Relaxed structures from a DFT study of Al on Ag's site at the top of the slip by 1/6[11-2] on (111) in Ag (Fm-3m)

They can include metastable forms and reference structures, such as a clean host or a free molecule. Learned potentials proposed many of the starting structures, and made any amorphous part.

A guest at one site (Ag107Al), relaxed in r2SCAN with the slip held:
108
Lattice="8.7081 -5.0276 0 0 10.0552 0 0.7547 0.4357 21.4072" pbc="T T T"
Ag 5.803 -1.675 1.146
Ag 8.708 -1.676 1.146
Ag 1.453 0.839 1.141
Ag 4.355 0.838 1.147
Ag 7.255 0.838 1.146
Ag 2.904 3.352 1.147
Ag 5.807 3.353 1.15
Ag 8.709 3.352 1.145
Ag 1.451 5.863 1.146
Ag 4.353 5.864 1.146
Ag 7.257 5.866 1.145
Ag 2.902 8.379 1.146
Ag 8.71 -3.353 3.518
Ag 4.35 -0.836 3.523
Ag 7.254 -0.836 3.513
Ag 2.904 1.677 3.519
Ag 5.806 1.677 3.519
Ag 8.705 1.675 3.511
Ag 1.451 4.185 3.523
Ag 4.355 4.19 3.519
Ag 7.262 4.193 3.524
Ag 2.903 6.7 3.513
Ag 5.804 6.701 3.511
Ag 1.451 9.22 3.518
Ag 7.245 -2.51 5.873
Ag 2.891 0.01 5.903
Ag 5.799 0.003 5.893
Ag 8.704 -0.002 5.885
Ag 1.454 2.499 5.903
Ag 4.364 2.52 5.888
Ag 7.262 2.518 5.893
Ag 2.902 5.021 5.893
Ag 5.812 5.03 5.893
Ag 8.724 5.037 5.914
Ag 1.449 7.529 5.873
Ag 4.35 7.539 5.885
Ag 8.715 -1.693 8.237
Al 1.448 0.836 8.227
Ag 2.892 8.394 8.237
Ag 5.804 -1.675 8.258
Ag 4.314 0.836 8.269
Ag 7.255 0.843 8.258
Ag 2.881 3.318 8.269
Ag 5.808 3.353 8.263
Ag 8.734 3.383 8.267
Ag 1.452 5.864 8.258
Ag 4.358 5.861 8.258
Ag 7.296 5.873 8.267
Ag 2.193 -0.376 10.628
Ag 0.771 2.087 10.628
Ag 6.553 -2.918 10.698
Ag 5.115 -0.402 10.701
Ag 8.018 -0.414 10.686
Ag 3.675 2.122 10.719
Ag 6.561 2.108 10.7
Ag 2.209 4.631 10.701
Ag 5.106 4.628 10.7
Ag 7.997 4.617 10.716
Ag 0.75 7.134 10.698
Ag 3.65 7.151 10.686
Ag 8.02 -2.085 13.049
Ag 2.204 7.988 13.049
Ag 5.108 -2.079 13.067
Ag 0.76 0.439 13.053
Ag 3.652 0.43 13.06
Ag 6.563 0.433 13.068
Ag 2.198 2.948 13.06
Ag 8.012 2.948 13.073
Ag 5.11 2.95 13.078
Ag 0.754 5.464 13.067
Ag 3.656 5.467 13.068
Ag 6.559 5.464 13.073
Ag 8.013 -3.754 15.434
Ag 3.657 -1.241 15.434
Ag 6.563 -1.243 15.432
Ag 2.207 1.274 15.436
Ag 5.108 1.27 15.436
Ag 8.011 1.273 15.437
Ag 0.754 3.788 15.434
Ag 3.654 3.789 15.436
Ag 6.56 3.787 15.442
Ag 2.205 6.305 15.432
Ag 5.108 6.301 15.437
Ag 0.755 8.817 15.434
Ag 6.56 -2.917 17.808
Ag 2.207 -0.404 17.808
Ag 5.111 -0.404 17.806
Ag 8.011 -0.402 17.807
Ag 0.754 2.113 17.808
Ag 3.658 2.112 17.808
Ag 6.56 2.11 17.809
Ag 2.205 4.628 17.806
Ag 5.108 4.626 17.809
Ag 8.011 4.625 17.81
Ag 0.754 7.139 17.808
Ag 3.658 7.139 17.807
Ag 5.108 -2.08 20.181
Ag 8.011 -2.077 20.181
Ag 0.754 0.435 20.18
Ag 3.66 0.435 20.178
Ag 6.561 0.435 20.181
Ag 8.011 2.949 20.182
Ag 2.207 2.952 20.178
Ag 5.11 2.95 20.182
Ag 0.753 5.464 20.181
Ag 3.658 5.464 20.181
Ag 6.559 5.463 20.182
Ag 2.206 7.976 20.181

A guest at one site (Ag107Al), relaxed in r2SCAN with the slip held:
108
Lattice="8.7081 -5.0276 0 0 10.0552 0 0.7547 0.4357 21.4072" pbc="T T T"
Ag 5.806 -1.677 1.144
Ag 8.707 -1.676 1.143
Ag 4.354 0.84 1.146
Ag 2.904 3.351 1.146
Ag 5.804 3.351 1.147
Ag 8.709 3.352 1.144
Ag 1.45 5.867 1.144
Ag 7.258 5.867 1.144
Ag 2.902 8.378 1.143
Ag 1.456 0.841 1.151
Ag 7.252 0.841 1.152
Ag 4.354 5.86 1.152
Ag 8.712 -3.35 3.518
Ag 4.354 -0.847 3.507
Ag 7.253 -0.836 3.518
Ag 2.92 1.686 3.539
Ag 5.79 1.685 3.538
Ag 8.704 1.678 3.518
Ag 1.443 4.194 3.507
Ag 4.355 4.172 3.538
Ag 7.265 4.194 3.507
Ag 2.902 6.699 3.518
Ag 5.805 6.699 3.518
Ag 1.455 9.22 3.518
Ag 7.257 -2.514 5.884
Ag 2.917 0.025 5.885
Ag 5.79 0.026 5.884
Ag 8.708 0 5.884
Ag 1.481 2.514 5.885
Al 4.355 2.514 5.888
Ag 7.227 2.514 5.885
Ag 2.917 5.002 5.884
Ag 5.791 5.002 5.885
Ag 8.708 5.028 5.884
Ag 1.451 7.542 5.884
Ag 4.354 7.541 5.884
Ag 4.353 0.855 8.232
Ag 2.917 3.342 8.232
Ag 5.788 3.342 8.233
Ag 5.806 -1.672 8.251
Ag 8.713 -1.676 8.253
Ag 1.443 0.833 8.263
Ag 7.264 0.834 8.263
Ag 8.704 3.35 8.252
Ag 1.456 5.864 8.251
Ag 4.355 5.874 8.263
Ag 7.253 5.863 8.252
Ag 2.905 8.384 8.253
Ag 6.56 -2.915 10.693
Ag 2.206 -0.403 10.695
Ag 5.106 -0.397 10.685
Ag 8.012 -0.403 10.697
Ag 0.754 2.112 10.695
Ag 3.656 2.111 10.691
Ag 6.559 2.115 10.692
Ag 2.209 4.621 10.685
Ag 5.111 4.623 10.692
Ag 8.011 4.625 10.693
Ag 0.755 7.139 10.693
Ag 3.657 7.141 10.697
Ag 5.109 -2.076 13.063
Ag 8.011 -2.079 13.064
Ag 0.754 0.435 13.064
Ag 3.657 0.436 13.065
Ag 6.56 0.436 13.064
Ag 2.206 2.949 13.065
Ag 5.109 2.95 13.067
Ag 8.012 2.948 13.065
Ag 0.757 5.463 13.063
Ag 3.658 5.463 13.064
Ag 6.559 5.464 13.065
Ag 2.206 7.977 13.064
Ag 8.011 -3.753 15.436
Ag 3.657 -1.241 15.437
Ag 6.561 -1.241 15.436
Ag 2.205 1.273 15.438
Ag 5.109 1.272 15.437
Ag 8.013 1.273 15.436
Ag 0.754 3.787 15.437
Ag 3.656 3.789 15.437
Ag 6.561 3.788 15.437
Ag 2.206 6.302 15.436
Ag 5.109 6.303 15.436
Ag 0.755 8.814 15.436
Ag 6.561 -2.915 17.81
Ag 2.206 -0.403 17.811
Ag 5.109 -0.403 17.81
Ag 8.011 -0.403 17.81
Ag 0.754 2.112 17.811
Ag 3.656 2.111 17.809
Ag 6.562 2.111 17.808
Ag 2.205 4.626 17.81
Ag 5.109 4.627 17.808
Ag 8.013 4.626 17.81
Ag 0.756 7.139 17.81
Ag 3.657 7.14 17.81
Ag 5.109 -2.08 20.184
Ag 8.011 -2.078 20.183
Ag 0.756 0.436 20.184
Ag 3.658 0.435 20.182
Ag 6.56 0.435 20.182
Ag 5.109 2.95 20.178
Ag 8.012 2.95 20.183
Ag 2.206 2.951 20.182
Ag 0.753 5.464 20.184
Ag 3.657 5.464 20.182
Ag 6.561 5.463 20.183
Ag 2.205 7.977 20.183

A guest at one site (Ag107Al), relaxed in r2SCAN with the slip held:
108
Lattice="8.7081 -5.0276 0 0 10.0552 0 0.7547 0.4357 21.4072" pbc="T T T"
Ag 5.801 -1.674 1.147
Ag 8.7 -1.672 1.136
Ag 7.252 0.84 1.147
Ag 5.813 3.356 1.136
Ag 8.712 3.354 1.147
Ag 1.451 5.861 1.147
Ag 4.353 5.861 1.147
Ag 7.261 5.868 1.147
Ag 2.903 8.37 1.136
Ag 1.468 0.848 1.167
Ag 4.339 0.847 1.167
Ag 2.903 3.334 1.167
Ag 8.738 -3.352 3.514
Ag 4.339 -0.812 3.514
Ag 7.257 -0.838 3.514
Al 2.903 1.676 3.514
Ag 5.776 1.676 3.514
Ag 8.708 1.676 3.514
Ag 1.466 4.164 3.514
Ag 4.34 4.164 3.514
Ag 7.257 4.19 3.514
Ag 2.903 6.703 3.514
Ag 5.805 6.703 3.514
Ag 1.466 9.243 3.514
Ag 7.261 -2.516 5.88
Ag 2.902 0.018 5.861
Ag 5.813 -0.004 5.891
Ag 8.712 -0.002 5.88
Ag 1.467 2.505 5.861
Ag 4.337 2.504 5.861
Ag 7.253 2.512 5.881
Ag 2.903 5.037 5.891
Ag 5.801 5.025 5.881
Ag 8.7 5.023 5.891
Ag 1.452 7.546 5.88
Ag 4.355 7.546 5.88
Ag 8.712 -1.679 8.247
Ag 5.801 3.349 8.248
Ag 2.903 8.384 8.247
Ag 5.807 -1.677 8.255
Ag 1.452 0.839 8.251
Ag 4.352 0.838 8.253
Ag 7.258 0.838 8.255
Ag 2.902 3.35 8.253
Ag 8.707 3.351 8.255
Ag 1.451 5.867 8.255
Ag 4.355 5.867 8.255
Ag 7.255 5.865 8.255
Ag 6.56 -2.916 10.692
Ag 2.205 -0.403 10.693
Ag 5.11 -0.401 10.694
Ag 8.013 -0.403 10.691
Ag 0.753 2.111 10.693
Ag 3.658 2.112 10.697
Ag 6.56 2.111 10.693
Ag 2.207 4.626 10.694
Ag 5.109 4.625 10.693
Ag 8.011 4.625 10.693
Ag 0.754 7.139 10.692
Ag 3.657 7.141 10.691
Ag 5.11 -2.079 13.065
Ag 8.01 -2.078 13.066
Ag 0.753 0.435 13.067
Ag 3.658 0.434 13.067
Ag 6.562 0.435 13.065
Ag 8.012 2.949 13.066
Ag 2.205 2.951 13.067
Ag 5.11 2.95 13.066
Ag 0.755 5.464 13.065
Ag 3.658 5.465 13.065
Ag 6.56 5.464 13.066
Ag 2.205 7.976 13.066
Ag 8.01 -3.754 15.44
Ag 3.657 -1.241 15.439
Ag 6.56 -1.241 15.439
Ag 2.205 1.273 15.438
Ag 5.111 1.273 15.437
Ag 8.012 1.274 15.439
Ag 0.754 3.788 15.439
Ag 3.658 3.789 15.437
Ag 6.561 3.788 15.439
Ag 2.205 6.302 15.439
Ag 5.109 6.302 15.439
Ag 0.754 8.814 15.44
Ag 6.56 -2.916 17.813
Ag 2.207 -0.403 17.811
Ag 5.109 -0.403 17.811
Ag 8.01 -0.401 17.813
Ag 0.755 2.113 17.811
Ag 3.658 2.112 17.807
Ag 6.56 2.112 17.812
Ag 2.205 4.626 17.811
Ag 5.109 4.626 17.812
Ag 8.013 4.626 17.813
Ag 0.754 7.139 17.813
Ag 3.657 7.137 17.813
Ag 5.109 -2.08 20.181
Ag 8.01 -2.078 20.18
Ag 0.759 0.438 20.187
Ag 3.658 0.438 20.183
Ag 6.555 0.438 20.188
Ag 2.208 2.949 20.183
Ag 5.108 2.949 20.184
Ag 8.013 2.95 20.181
Ag 0.754 5.465 20.181
Ag 3.657 5.458 20.188
Ag 6.561 5.464 20.181
Ag 2.205 7.976 20.18

A guest at one site (Ag107Al), relaxed in r2SCAN with the slip held:
108
Lattice="8.7081 -5.0276 0 0 10.0552 0 0.7547 0.4357 21.4072" pbc="T T T"
Ag 5.805 -1.676 1.143
Ag 8.723 -1.702 1.143
Al 1.451 0.838 1.143
Ag 4.324 0.838 1.143
Ag 7.257 0.838 1.143
Ag 2.888 3.326 1.143
Ag 5.805 3.352 1.143
Ag 8.723 3.377 1.143
Ag 1.451 5.866 1.143
Ag 4.354 5.866 1.143
Ag 7.286 5.866 1.143
Ag 2.888 8.405 1.143
Ag 8.723 -3.361 3.49
Ag 4.362 -0.842 3.521
Ag 7.261 -0.84 3.51
Ag 2.886 1.666 3.49
Ag 5.801 1.674 3.51
Ag 8.709 1.681 3.51
Ag 1.452 4.198 3.521
Ag 4.35 4.187 3.51
Ag 7.249 4.185 3.521
Ag 2.903 6.708 3.51
Ag 5.81 6.702 3.51
Ag 1.451 9.235 3.49
Ag 7.261 -2.517 5.876
Ag 2.901 0.001 5.882
Ag 5.807 0 5.884
Ag 8.707 0.002 5.883
Ag 1.451 2.512 5.882
Ag 4.349 2.511 5.877
Ag 7.256 2.513 5.883
Ag 2.904 5.029 5.884
Ag 5.804 5.027 5.883
Ag 8.709 5.028 5.88
Ag 1.451 7.547 5.876
Ag 4.355 7.54 5.883
Ag 5.807 -1.677 8.251
Ag 8.708 -1.675 8.254
Ag 1.451 0.837 8.258
Ag 4.354 0.837 8.253
Ag 7.257 0.838 8.252
Ag 2.902 3.353 8.253
Ag 5.804 3.351 8.252
Ag 8.707 3.352 8.253
Ag 1.451 5.867 8.251
Ag 4.355 5.866 8.252
Ag 7.256 5.865 8.253
Ag 2.904 8.379 8.254
Ag 6.559 -2.916 10.694
Ag 2.207 -0.404 10.696
Ag 5.11 -0.403 10.693
Ag 8.011 -0.401 10.694
Ag 0.754 2.113 10.696
Ag 3.658 2.112 10.694
Ag 6.561 2.111 10.694
Ag 2.206 4.627 10.693
Ag 5.109 4.626 10.694
Ag 8.01 4.625 10.695
Ag 0.754 7.139 10.694
Ag 3.658 7.138 10.694
Ag 5.109 -2.079 13.068
Ag 8.01 -2.078 13.068
Ag 0.753 0.435 13.068
Ag 3.659 0.435 13.067
Ag 6.561 0.436 13.068
Ag 8.011 2.948 13.069
Ag 2.207 2.952 13.067
Ag 5.11 2.95 13.068
Ag 0.754 5.464 13.068
Ag 3.658 5.464 13.068
Ag 6.559 5.463 13.069
Ag 2.206 7.976 13.068
Ag 8.011 -3.753 15.44
Ag 3.657 -1.241 15.44
Ag 6.558 -1.239 15.442
Ag 2.207 1.274 15.436
Ag 5.109 1.274 15.441
Ag 8.011 1.273 15.441
Ag 0.754 3.788 15.44
Ag 3.658 3.788 15.441
Ag 6.561 3.788 15.442
Ag 2.206 6.299 15.442
Ag 5.108 6.301 15.441
Ag 0.755 8.814 15.44
Ag 6.559 -2.916 17.81
Ag 2.206 -0.4 17.812
Ag 5.104 -0.399 17.818
Ag 8.01 -0.401 17.811
Ag 0.756 2.111 17.812
Ag 3.656 2.111 17.813
Ag 6.562 2.112 17.81
Ag 2.206 4.62 17.818
Ag 5.11 4.627 17.81
Ag 8.016 4.628 17.817
Ag 0.754 7.138 17.81
Ag 3.658 7.138 17.811
Ag 5.105 -2.076 20.184
Ag 8.004 -2.074 20.173
Ag 0.771 0.445 20.204
Ag 3.642 0.445 20.204
Ag 6.555 0.437 20.184
Ag 2.206 2.932 20.204
Ag 5.117 2.954 20.173
Ag 8.015 2.952 20.184
Ag 0.754 5.459 20.184
Ag 3.657 5.458 20.184
Ag 6.564 5.466 20.184
Ag 2.206 7.968 20.173

A guest at one site (Ag107Al), relaxed in r2SCAN with the slip held:
108
Lattice="8.7081 -5.0276 0 0 10.0552 0 0.7547 0.4357 21.4072" pbc="T T T"
Ag 5.81 -1.678 1.139
Ag 8.708 -1.667 1.149
Ag 1.435 0.828 1.119
Ag 4.35 0.836 1.139
Ag 7.257 0.843 1.139
Ag 2.899 3.349 1.139
Ag 5.797 3.347 1.15
Ag 8.708 3.37 1.119
Ag 1.452 5.87 1.139
Ag 4.359 5.864 1.139
Ag 7.272 5.856 1.119
Ag 2.91 8.375 1.149
Ag 8.708 -3.354 3.511
Ag 4.355 -0.838 3.513
Ag 7.256 -0.836 3.512
Ag 2.898 1.673 3.506
Ag 5.805 1.675 3.513
Ag 8.708 1.681 3.505
Ag 1.452 4.191 3.513
Ag 4.353 4.19 3.513
Ag 7.258 4.19 3.51
Ag 2.904 6.702 3.512
Ag 5.81 6.701 3.505
Ag 1.45 9.218 3.511
Ag 7.257 -2.513 5.882
Ag 2.903 -0.001 5.882
Ag 5.806 0 5.881
Ag 8.708 0.002 5.881
Ag 1.451 2.515 5.882
Ag 4.353 2.513 5.88
Ag 7.256 2.514 5.882
Ag 2.903 5.028 5.881
Ag 5.805 5.027 5.882
Ag 8.707 5.027 5.887
Ag 1.452 7.541 5.882
Ag 4.356 7.541 5.881
Ag 5.805 -1.675 8.254
Ag 8.708 -1.674 8.254
Ag 1.453 0.839 8.255
Ag 4.355 0.838 8.254
Ag 7.256 0.837 8.255
Ag 8.708 3.35 8.257
Ag 2.903 3.353 8.254
Ag 5.805 3.351 8.256
Ag 1.452 5.865 8.254
Ag 4.353 5.865 8.255
Ag 7.255 5.866 8.257
Ag 2.904 8.379 8.254
Ag 6.559 -2.915 10.697
Ag 2.208 -0.403 10.695
Ag 5.11 -0.402 10.697
Ag 8.011 -0.401 10.697
Ag 0.755 2.113 10.695
Ag 3.658 2.112 10.696
Ag 6.56 2.11 10.698
Ag 2.207 4.626 10.697
Ag 5.107 4.626 10.698
Ag 8.01 4.625 10.697
Ag 0.755 7.138 10.697
Ag 3.658 7.138 10.697
Ag 5.107 -2.077 13.071
Ag 8.011 -2.078 13.07
Ag 0.755 0.436 13.065
Ag 3.658 0.436 13.07
Ag 6.56 0.435 13.071
Ag 2.207 2.95 13.07
Ag 8.012 2.949 13.069
Ag 5.11 2.95 13.071
Ag 0.755 5.462 13.071
Ag 3.657 5.463 13.071
Ag 6.56 5.464 13.069
Ag 2.206 7.976 13.07
Ag 8.013 -3.755 15.441
Ag 3.653 -1.237 15.447
Ag 6.559 -1.239 15.439
Ag 2.205 1.273 15.442
Ag 5.11 1.274 15.439
Ag 8.011 1.273 15.439
Ag 0.755 3.782 15.447
Ag 3.658 3.789 15.439
Ag 6.565 3.79 15.445
Ag 2.207 6.3 15.439
Ag 5.107 6.301 15.439
Ag 0.755 8.817 15.441
Ag 6.552 -2.912 17.802
Ag 2.191 -0.393 17.833
Ag 5.104 -0.4 17.813
Ag 8.011 -0.407 17.813
Ag 0.755 2.094 17.833
Ag 3.665 2.116 17.802
Ag 6.564 2.114 17.813
Ag 2.205 4.62 17.813
Ag 5.113 4.628 17.813
Ag 8.028 4.635 17.833
Ag 0.754 7.13 17.802
Ag 3.653 7.141 17.813
Ag 5.109 -2.078 20.18
Ag 8.026 -2.104 20.18
Al 0.755 0.436 20.18
Ag 3.628 0.436 20.18
Ag 6.56 0.436 20.18
Ag 2.191 2.924 20.18
Ag 5.109 2.95 20.18
Ag 8.026 2.975 20.179
Ag 0.755 5.463 20.18
Ag 3.657 5.463 20.18
Ag 6.59 5.463 20.179
Ag 2.191 8.003 20.18
